Relaxed structures: HfMnC

In HfMnC, every Hf atom was replaced by Nb or Ta. Each began in the structure of HfMnC, and the atoms and the lattice relaxed within its symmetry.

HfMnC (P-62m), relaxed in PBEsol (GPAW):
{"group": "P-62m", "cell": {"a": 6.094, "c": 3.072}, "sites": [["C", "1a", 0, 0, 0], ["C", "2d", "1/3", "2/3", 0.5], ["Hf", "3f", 0, 0.4091, 0], ["Mn", "3g", 0, 0.7618, 0.5]]}

HfMnC (P-62m), relaxed in TM (VASP):
{"group": "P-62m", "cell": {"a": 6.097, "c": 3.07}, "sites": [["C", "1a", 0, 0, 0], ["C", "2d", "1/3", "2/3", 0.5], ["Hf", "3f", 0, 0.4063, 0], ["Mn", "3g", 0, 0.761, 0.5]]}

NbMnC (P-62m), relaxed in PBEsol (GPAW):
{"group": "P-62m", "cell": {"a": 5.891, "c": 3.068}, "sites": [["C", "1a", 0, 0, 0], ["C", "2d", "1/3", "2/3", 0.5], ["Mn", "3g", 0, 0.7618, 0.5], ["Nb", "3f", 0, 0.4125, 0]]}

NbMnC (P-62m), relaxed in TM (VASP):
{"group": "P-62m", "cell": {"a": 5.922, "c": 3.067}, "sites": [["C", "1a", 0, 0, 0], ["C", "2d", "1/3", "2/3", 0.5], ["Mn", "3g", 0, 0.7624, 0.5], ["Nb", "3f", 0, 0.4116, 0]]}

TaMnC (P-62m), relaxed in PBEsol (GPAW):
{"group": "P-62m", "cell": {"a": 5.906, "c": 3.063}, "sites": [["C", "1a", 0, 0, 0], ["C", "2d", "1/3", "2/3", 0.5], ["Mn", "3g", 0, 0.7623, 0.5], ["Ta", "3f", 0, 0.4129, 0]]}

TaMnC (P-62m), relaxed in TM (VASP):
{"group": "P-62m", "cell": {"a": 5.932, "c": 3.054}, "sites": [["C", "1a", 0, 0, 0], ["C", "2d", "1/3", "2/3", 0.5], ["Mn", "3g", 0, 0.7626, 0.5], ["Ta", "3f", 0, 0.4119, 0]]}

NbMnC (P-62m), held on the lattice of HfMnC, relaxed in r2SCAN (VASP):
{"group": "P-62m", "cell": {"a": 6.108, "c": 3.081}, "sites": [["C", "1a", 0, 0, 0], ["C", "2d", "1/3", "2/3", 0.5], ["Mn", "3g", 0, 0.7621, 0.5], ["Nb", "3f", 0, 0.4115, 0]]}

NbMnC (P-62m), held on the lattice of HfMnC, relaxed in PBEsol (GPAW):
{"group": "P-62m", "cell": {"a": 6.094, "c": 3.072}, "sites": [["C", "1a", 0, 0, 0], ["C", "2d", "1/3", "2/3", 0.5], ["Mn", "3g", 0, 0.7641, 0.5], ["Nb", "3f", 0, 0.4133, 0]]}

NbMnC (P-62m), held on the lattice of HfMnC, relaxed in TM (VASP):
{"group": "P-62m", "cell": {"a": 6.094, "c": 3.072}, "sites": [["C", "1a", 0, 0, 0], ["C", "2d", "1/3", "2/3", 0.5], ["Mn", "3g", 0, 0.7627, 0.5], ["Nb", "3f", 0, 0.4118, 0]]}
